Relaxed structures: amorphous Hf oxynitride with 8% N

A learned potential made each cell by melting and quenching, and DFT then relaxed it at 0 K.

A cell of the glass, with its volume free (Hf35N6O61), relaxed in r2SCAN+rVV10:
102
Lattice="10.6906 0 0 0 10.6906 0 0 0 10.6906" pbc="T T T"
Hf 0.74 8.383 0.525
O 5.786 9.157 0.61
O 9.614 9.153 0.579
Hf 1.912 4.319 0.656
Hf 4.723 2.238 0.772
O 1.257 0.055 0.889
Hf 9.132 5.504 0.91
O 2.822 8.337 1.155
O 6.545 1.516 1.458
Hf 9.875 0.292 1.629
O 5.247 6.58 1.576
O 7.73 7.049 1.622
N 4.175 0.348 1.662
N 10.558 6.798 1.8
O 2.955 2.799 1.944
O 8.984 2.085 2.32
O 2.579 5.475 2.329
Hf 6.123 10.328 2.251
O 0.263 4.134 2.437
O 7.931 4.61 2.448
O 8.179 9.993 2.524
Hf 2.357 0.912 2.623
Hf 3.707 7.286 2.627
O 5.391 3.683 2.653
Hf 9.118 8.148 2.747
O 0.238 9.257 2.679
Hf 7.167 2.674 2.967
O 0.413 1.165 3.126
Hf 6.557 5.959 3.104
O 5.039 8.808 3.285
Hf 3.512 3.956 3.583
Hf 0.698 5.781 3.631
Hf 10.184 2.817 3.777
O 6.198 0.953 3.9
O 2.631 10.07 3.951
O 4.545 5.957 4.112
O 7.763 7.296 4.092
O 2.213 7.325 4.203
O 2.646 2.166 4.335
O 10.247 7.304 4.508
Hf 0.954 8.988 4.524
O 8.277 2.487 4.762
N 1.959 4.749 4.907
O 9.804 4.662 4.946
O 7.007 5.061 4.912
Hf 4.419 9.777 5.002
O 10.009 9.917 5.084
O 4.193 3.67 5.543
O 6.427 9.495 5.647
Hf 8.623 6.274 5.686
Hf 6.92 0.773 5.788
O 0.227 2.253 5.769
Hf 3.219 6.172 5.909
O 4.71 0.694 6.152
Hf 2.18 3.03 6.196
N 4.131 8.317 6.321
Hf 5.844 4.337 6.374
O 1.637 9.806 6.446
O 8.72 0.979 6.733
Hf 9.086 3.087 6.698
Hf 10.56 0.132 6.75
O 6.47 2.436 6.808
O 4.873 5.936 7.116
O 7.558 7.421 7.054
O 9.983 6.497 7.245
O 7.789 4.61 7.33
O 1.951 7.072 7.284
O 2.531 4.686 7.528
Hf 5.996 8.711 7.51
O 2.758 1.753 7.743
O 6.581 0.073 7.837
Hf 2.741 8.817 7.76
O 10.527 3.929 7.929
Hf 4.808 1.404 8.104
N 9.669 9.646 8.132
O 5.015 3.667 8.23
O 0.143 1.353 8.425
Hf 0.821 5.688 8.446
O 8.447 2.393 8.546
Hf 9.068 7.767 8.57
O 4.398 9.905 8.562
Hf 8.349 0.237 8.885
Hf 4.136 5.36 9.086
Hf 6.981 3.699 9.183
O 4.714 7.486 9.329
O 7.295 8.775 9.254
O 0.223 7.409 9.511
Hf 1.725 1.001 9.593
O 2.051 9.504 9.584
O 6.045 2.019 9.767
Hf 10.064 2.929 9.772
O 6.045 5.345 9.943
O 2.329 5.816 9.93
O 3.745 1.082 10.004
O 8.342 6.487 10.005
O 0.034 4.857 10.365
O 9.265 1.036 10.551
N 1.182 2.556 10.64
O 8.384 3.808 10.641
O 3.829 3.929 10.6
Hf 6.458 7.278 10.569
Hf 3.934 9.695 10.685

A cell of the glass, with its volume free (Hf33N4O60), relaxed in r2SCAN+rVV10:
97
Lattice="10.6164 0 0 0 10.6164 0 0 0 10.6164" pbc="T T T"
O 4.649 1.783 0.024
Hf 8.469 3.13 0.004
O 10.424 9.533 0.072
O 4.167 9.745 0.121
O 8.28 7.957 0.369
O 2.696 7.906 0.535
O 1.645 1.601 0.639
O 4 4.011 0.609
Hf 3.464 5.908 0.65
O 9.279 1.103 0.908
Hf 0.627 7.742 1.066
Hf 8.408 9.889 1.204
O 6.46 10.586 1.293
O 9.868 3.552 1.505
O 9.974 6.193 1.481
Hf 3.187 2.311 1.572
O 1.751 5.914 1.658
N 7.281 2.667 1.775
Hf 5.972 4.255 1.838
N 7.05 6.004 1.822
Hf 3.475 9.325 2.002
O 9.777 8.753 2.369
O 3.91 0.59 2.496
O 4.388 5.679 2.52
O 1.576 9.161 2.461
Hf 0.379 4.75 2.664
Hf 8.619 7.044 2.696
Hf 6.107 1.292 2.883
Hf 9.042 2.145 2.886
O 4.798 2.871 2.876
O 7.023 8.476 2.955
O 8.143 0.199 3.173
O 0.194 0.993 3.293
N 2.168 3.405 3.276
O 4.14 8.201 3.524
Hf 5.818 6.774 3.698
O 10.289 6.238 3.946
O 6.092 4.677 4.04
Hf 0.244 9.664 4.023
O 10.119 3.443 4.072
O 7.509 2.349 4.309
Hf 3.891 4.178 4.313
O 7.737 6.569 4.476
O 5.778 0.266 4.667
Hf 7.398 9.569 4.662
Hf 0.969 2.216 4.75
O 9.246 8.692 4.888
O 4.377 6.047 5.205
O 1.696 8.907 5.222
O 5.95 8.223 5.413
O 4.977 2.82 5.474
O 0.233 0.336 5.644
Hf 3.523 8.009 5.567
Hf 6.897 3.702 5.702
Hf 9.389 6.631 5.714
O 2.563 1.446 6.075
O 2.801 4.102 6.124
Hf 4.567 0.979 6.181
O 8.234 5.063 6.439
O 3.696 9.791 6.538
O 0.262 2.823 6.561
O 2.382 6.703 6.582
O 0.031 5.437 6.662
O 7.514 10.004 6.772
O 8.058 2.553 6.977
Hf 1.538 10.255 7.029
Hf 3.931 5.385 7.321
O 10.121 7.779 7.329
Hf 6.395 8.395 7.405
O 5.747 4.418 7.499
O 4.647 7.349 7.513
Hf 1.909 2.946 7.72
Hf 9.552 3.999 7.707
O 5.191 1.391 7.995
Hf 8.412 0.951 8.109
Hf 1.052 6.497 8.081
O 10.147 10.331 8.225
O 2.015 8.733 8.365
O 1.751 1.07 8.527
O 7.672 7.396 8.512
O 3.532 3.753 8.588
O 0.892 4.428 8.641
O 5.357 9.421 8.674
N 9.708 2.256 9.13
O 2.945 6.223 9.142
Hf 9.4 8.56 9.071
Hf 5.319 3.132 9.185
Hf 3.734 8.268 9.303
O 7.089 1.913 9.508
O 8.672 4.852 9.451
O 7.881 10.115 9.615
O 0.158 7.206 9.783
Hf 5.769 0.233 10.032
Hf 0.286 0.843 10.076
Hf 7.199 6.311 10.341
O 6.481 4.314 10.419
O 5.189 6.868 10.36

A cell of the glass, with its volume free (Hf35N6O61), relaxed in r2SCAN+rVV10:
102
Lattice="10.822 0 0 0 10.822 0 0 0 10.822" pbc="T T T"
O 0.753 10.537 0.224
Hf 4.964 0.693 0.251
Hf 3.423 7.771 0.368
Hf 6.944 3.339 0.641
Hf 1.868 4.568 0.861
Hf 0.127 8.665 0.858
O 8.485 2.22 1.086
O 4.422 9.758 1.086
O 6.924 10.674 1.33
Hf 1.345 1.351 1.362
O 7.689 7.562 1.488
O 5.443 2.182 1.647
O 2.028 8.597 1.722
O 7.121 4.928 1.944
O 9.522 9.589 1.929
Hf 6.158 8.933 1.997
O 2.461 3.055 2.124
Hf 8.715 0.585 2.207
O 4.475 7.621 2.307
O 3.001 0.676 2.382
O 10.71 7.222 2.372
O 2.5 5.846 2.517
O 10.681 1.454 2.695
O 0.298 4.371 2.694
Hf 3.307 9.555 2.996
Hf 4.098 2.605 3.074
Hf 8.896 7.765 3.154
O 4.901 4.423 3.258
O 5.136 10.051 3.521
Hf 0.89 6.015 3.713
Hf 4.164 6.257 3.806
O 7.178 8.644 3.789
O 8.491 3.134 3.911
Hf 7.106 4.699 3.958
O 8.431 0.373 4.129
Hf 10.508 3.089 4.132
O 8.71 6.084 4.17
O 9.662 8.79 4.808
O 2.797 10.356 4.798
O 5.945 6.126 4.92
O 3.849 2.186 5
O 6.244 3.098 5.031
N 3.973 8.019 4.957
O 1.23 7.582 5.124
O 1.377 2.623 5.248
O 2.804 5.467 5.242
N 0.057 4.884 5.327
Hf 7.773 1.799 5.444
O 6.442 0.179 5.483
Hf 7.834 9.494 5.589
Hf 4.773 9.936 5.584
O 0.476 0.167 5.881
Hf 2.371 1.026 6.003
O 9.624 2.251 6.059
Hf 0.357 9.029 6.177
O 7.799 4.955 6.399
Hf 9.49 5.914 6.421
Hf 2.941 7.256 6.497
Hf 1.619 4.199 6.564
O 8.19 7.635 6.637
Hf 5.019 2.696 6.658
O 4.169 0.602 6.899
Hf 6.389 6.334 6.9
O 6.009 8.817 6.873
N 8.639 10.563 7.178
O 6.773 1.932 7.321
O 2.197 8.978 7.271
Hf 10.327 1.04 7.529
O 5.472 4.576 7.498
O 10.567 7.495 7.465
N 3.235 3.299 7.658
O 1.963 5.837 7.775
O 4.544 6.907 7.904
O 1.646 0.815 8.016
O 0.524 3.063 8.086
O 10.029 5.21 8.289
O 10.749 9.852 8.387
Hf 8.986 8.609 8.473
Hf 7.362 0.751 8.818
O 7.204 7.058 8.858
Hf 5.646 8.686 8.965
O 9.139 1.802 9.091
Hf 4.124 4.954 9.097
Hf 2.212 2.401 9.245
Hf 0.672 6.501 9.24
Hf 1.941 9.977 9.213
O 5.493 10.691 9.292
O 3.679 8.928 9.501
O 7.592 9.578 9.483
Hf 9.993 3.647 9.702
O 6.312 2.021 10.058
O 1.422 8.21 10.102
O 9.802 7.732 10.152
O 3.013 0.801 10.292
O 8.265 4.541 10.345
O 3.368 3.578 10.42
O 5.697 4.973 10.39
N 2.748 6.04 10.377
O 0.181 5.254 10.704
N 0.812 2.773 10.774
Hf 7.198 6.28 10.779
O 5.58 7.707 10.801

A cell of the glass, with its volume free (Hf35N6O61), relaxed in r2SCAN+rVV10:
102
Lattice="10.8042 0 0 0 10.8042 0 0 0 10.8042" pbc="T T T"
O 10.134 3.157 0.05
Hf 1.498 3.741 0.055
O 1.497 9.006 0.312
N 5.181 0.808 0.393
O 1.782 1.577 0.395
O 6.361 4.028 0.389
Hf 8.31 8.088 0.427
O 10.247 7.529 0.49
O 6.435 9.052 0.537
Hf 8.512 4.42 0.641
O 4.581 6.376 0.706
O 2.001 5.788 0.942
O 3.953 8.79 1.182
O 10.434 0.376 1.357
Hf 6.39 2.228 1.391
O 7.738 6.382 1.438
Hf 0.263 9.024 1.806
Hf 5.123 10.224 1.92
O 8.18 2.976 2.013
O 1.304 3.479 2.046
O 9.835 4.97 2.102
O 9.011 9.162 2.111
O 7.107 0.423 2.169
Hf 3.516 7.063 2.273
Hf 1.366 1.386 2.4
O 3.337 0.551 2.475
Hf 0.926 5.446 2.759
O 1.155 7.486 2.801
Hf 8.932 0.322 2.982
O 5.417 2.389 3.315
O 10.393 1.84 3.368
O 0.931 10.183 3.428
O 2.852 5.487 3.487
Hf 7.377 6.595 3.452
N 5.256 6.786 3.544
Hf 9.388 3.573 3.587
O 3.341 8.515 3.837
O 5.282 10.423 3.881
O 7.612 4.611 4.11
O 6.983 8.526 4.077
O 2.223 2.164 4.202
Hf 3.98 1.118 4.352
O 8.235 1.933 4.448
N 0.097 4.641 4.531
O 9.065 7.008 4.467
O 8.979 10.407 4.835
Hf 6.561 3.008 4.927
Hf 4.178 5.795 4.95
Hf 5.086 8.675 4.953
Hf 1.754 9.151 4.988
Hf 1.376 3.392 5.635
O 5.373 4.425 5.701
O 1.287 7.294 5.711
O 3.527 10.322 5.736
Hf 8.015 8.844 5.829
Hf 10.284 6.263 5.924
O 5.134 1.793 5.963
O 2.881 4.711 6.072
O 3.906 7.296 6.276
Hf 8.959 1.185 6.386
O 10.792 2.07 6.371
O 6.883 7.134 6.433
O 6.121 9.72 6.371
O 0.911 10.186 6.473
O 7.573 2.682 6.666
O 9.541 7.96 6.747
O 2.673 2.258 6.841
O 0.75 4.921 7.138
O 9.043 5.2 7.143
Hf 4.261 3.608 7.285
O 8.743 10.223 7.318
Hf 4.892 0.184 7.44
Hf 2.291 6.495 7.502
Hf 1.364 0.881 7.713
Hf 7.375 6.114 8.059
O 6.735 0.774 8.189
N 6.004 4.444 8.308
O 9.231 2.157 8.41
N 0.718 7.566 8.391
Hf 10.272 4.045 8.513
Hf 9.963 8.942 8.457
O 3.048 0.241 8.622
O 3.356 4.904 8.564
O 4.772 2.129 8.659
Hf 7.17 2.758 8.707
O 1.034 2.655 8.984
O 5.252 9.675 9.019
O 0.09 10.79 9.021
O 8.472 7.585 9.215
O 3.139 7.32 9.296
O 8.41 4.558 9.437
O 5.995 6.743 9.484
O 0.467 5.199 9.83
Hf 6.856 10.708 10.004
Hf 4.89 4.98 10.054
Hf 3.549 1.46 10.207
Hf 4.738 8.104 10.193
O 8.769 9.965 10.171
Hf 9.829 1.19 10.291
Hf 1.234 7.183 10.306
N 7.725 1.721 10.514
O 3.571 3.445 10.741

A cell of the glass, with its volume free (Hf33N4O60), relaxed in r2SCAN+rVV10:
97
Lattice="10.5798 0 0 0 10.5798 0 0 0 10.5798" pbc="T T T"
O 8.077 5.464 0.17
O 3.599 9.46 0.173
Hf 3.077 2.134 0.425
O 10.457 3.545 0.398
N 8.448 1.835 0.512
Hf 8.841 10.271 0.597
Hf 1.701 4.974 0.704
Hf 6.351 1.941 0.789
O 2.293 7 1.04
Hf 0.032 7.515 1.112
Hf 5.331 9.193 1.244
O 4.613 3.125 1.32
Hf 8.786 3.911 1.503
Hf 2.201 9.444 1.645
O 10.576 9.597 1.617
O 2.037 0.893 1.684
O 2.035 3.393 1.978
O 5.841 5.815 1.965
O 5.767 0.5 2.158
O 0.311 5.611 2.163
O 6.992 3.216 2.401
O 8.594 10.496 2.637
O 6.656 8.61 2.713
N 3.852 8.898 2.692
O 9.182 7.598 2.852
Hf 0.883 2.119 3.015
Hf 5.079 4.057 3.04
O 1.206 8.078 3.045
O 9.667 2.905 3.1
O 8.493 5.214 3.182
O 3.472 5.31 3.374
Hf 6.986 6.76 3.428
Hf 10.025 9.362 3.65
Hf 6.871 10.506 3.734
Hf 3.242 7.32 3.754
Hf 10.304 6.187 4.001
O 0.796 0.283 4.06
O 4.118 2.989 4.369
O 6.345 4.906 4.435
O 7.162 1.716 4.645
Hf 8.068 3.579 4.591
O 5.169 7.177 4.636
O 1.329 2.713 4.902
Hf 2.821 4.271 5.113
O 1.6 6.068 5.053
O 10.372 7.905 5.198
O 8.634 9.896 5.151
O 9.754 4.761 5.33
O 7.722 7.046 5.368
O 2.816 8.358 5.439
O 6.011 9.985 5.449
O 9.236 2.261 5.852
Hf 1.295 0.802 6.002
O 4.142 5.156 6.325
Hf 6.029 6.006 6.34
Hf 4.434 9.201 6.327
N 3.128 0.423 6.54
Hf 7.793 0.876 6.536
O 7.294 4.258 6.546
Hf 8.834 8.242 6.568
Hf 10.525 3.588 6.767
Hf 1.465 7.594 6.75
O 0.519 9.655 6.93
O 1.898 4.054 7.007
O 6.027 1.558 7.161
O 5.371 7.694 7.299
O 0.464 1.737 7.672
O 10.254 7.194 7.669
O 8.006 9.733 7.696
Hf 6.487 3.309 8.11
O 7.734 7.096 8.05
O 2.691 8.787 8.085
Hf 4.212 1.063 8.17
O 4.425 3.033 8.174
O 2.355 6.45 8.22
O 5.165 9.911 8.185
O 8.175 2.05 8.264
Hf 3.401 4.719 8.303
O 9.679 4.281 8.436
O 5.637 5.281 8.379
Hf 6.552 8.649 8.839
Hf 1.252 10.135 8.817
Hf 9.223 6.199 9.197
O 2.473 0.976 9.379
Hf 9.739 2.282 9.514
O 10.193 0.305 9.774
Hf 3.21 7.617 9.814
O 2.303 3.608 9.853
O 6.498 3.584 10.117
O 4.821 1.291 10.206
O 3.765 5.535 10.245
O 0.342 6.092 10.22
N 5.433 7.64 10.288
O 1.293 8.719 10.271
O 9.094 8.095 10.439
Hf 5.854 5.603 10.527
O 6.935 9.959 10.522

A cell of the glass, with its volume free (Hf35N6O61), relaxed in r2SCAN+rVV10:
102
Lattice="10.7611 0 0 0 10.7611 0 0 0 10.7611" pbc="T T T"
Hf 7.337 10.574 0.056
O 5.364 9.705 0.221
Hf 1.84 8.677 0.32
O 9.073 2.742 0.411
N 3.687 1.856 0.565
O 1.799 4.684 0.584
Hf 10.259 1.067 0.725
O 6.492 1.469 0.974
O 6.023 7.055 1.141
N 1.334 0.059 1.212
Hf 9.963 7.14 1.346
O 7.432 4.776 1.545
O 1.216 7.255 1.73
Hf 2.17 1.869 1.915
O 8.728 0.434 1.959
Hf 5.003 8.828 2.006
O 7.03 9.63 2.017
Hf 9.122 3.621 2.133
O 3.006 9.037 2.142
O 10.321 9.039 2.137
O 0.178 2.521 2.195
O 10.273 5.318 2.201
Hf 1.649 5.445 2.399
O 3.531 5.993 2.737
O 8.431 7.41 2.714
Hf 6.787 0.932 2.919
Hf 6.799 6.21 2.893
O 2.509 3.577 3.015
Hf 1.319 9.828 3.181
O 5.024 10.542 3.24
Hf 8.722 9.372 3.295
O 8.016 2.572 3.513
O 5.692 7.805 3.672
N 2.114 0.975 3.829
O 5.784 4.746 3.859
O 5.6 2.129 4.071
O 8.165 5.139 4.209
Hf 3.862 4.81 4.251
O 1.226 8.226 4.4
O 7.76 0.019 4.457
O 10.277 10.253 4.496
Hf 4.045 0.895 4.645
Hf 1.348 2.954 4.735
O 1.594 5.089 4.652
Hf 6.926 3.476 5.033
O 10.242 2.498 5.057
O 3.355 2.912 5.251
O 8.861 8.147 5.396
Hf 4.96 8.272 5.504
O 3.57 9.773 5.493
Hf 9.164 0.948 5.632
N 3.885 6.342 5.661
Hf 8.663 6.07 5.914
Hf 0.095 8.567 5.947
O 6.621 7.005 6.126
O 6.271 9.623 6.446
O 4.779 1.254 6.467
O 7.416 1.888 6.517
O 5.376 3.981 6.46
O 10.591 6.328 6.456
Hf 1.942 5.909 6.627
O 7.974 4.315 6.661
O 1.514 3.644 6.757
O 0.79 10.289 6.774
O 1.768 7.892 7.061
Hf 5.269 5.842 7.197
O 8.812 10.451 7.181
Hf 3.638 2.887 7.31
Hf 7.883 8.626 7.349
Hf 2.721 9.702 7.388
O 4.359 8.071 7.504
O 2.523 1.15 7.588
Hf 6.05 0.477 7.737
O 9.915 1.89 7.68
O 3.538 5.113 7.948
O 8.334 6.682 7.865
O 9.964 8.526 8.042
Hf 8.194 3.014 8.255
Hf 10.498 10.702 8.526
Hf 0.596 3.286 8.559
O 1.196 5.554 8.679
O 4.276 10.303 8.677
O 4.847 2.067 8.782
O 9.668 4.364 8.78
Hf 10.126 6.58 8.861
O 5.889 6.648 9.018
O 6.93 9.392 9.016
O 7.248 1.287 9.223
O 2.58 3.209 9.169
O 1.7 9.896 9.288
Hf 4.931 8.414 9.439
O 6.907 3.973 9.467
Hf 2.684 1.093 9.682
N 0.607 1.551 9.744
Hf 3.011 5.381 9.994
O 9.308 10.445 10.201
N 3.307 7.492 10.296
O 0.184 7.721 10.342
Hf 6.842 5.682 10.54
O 8.758 6.474 10.524
Hf 5.378 2.712 10.573
O 4.799 4.663 10.735
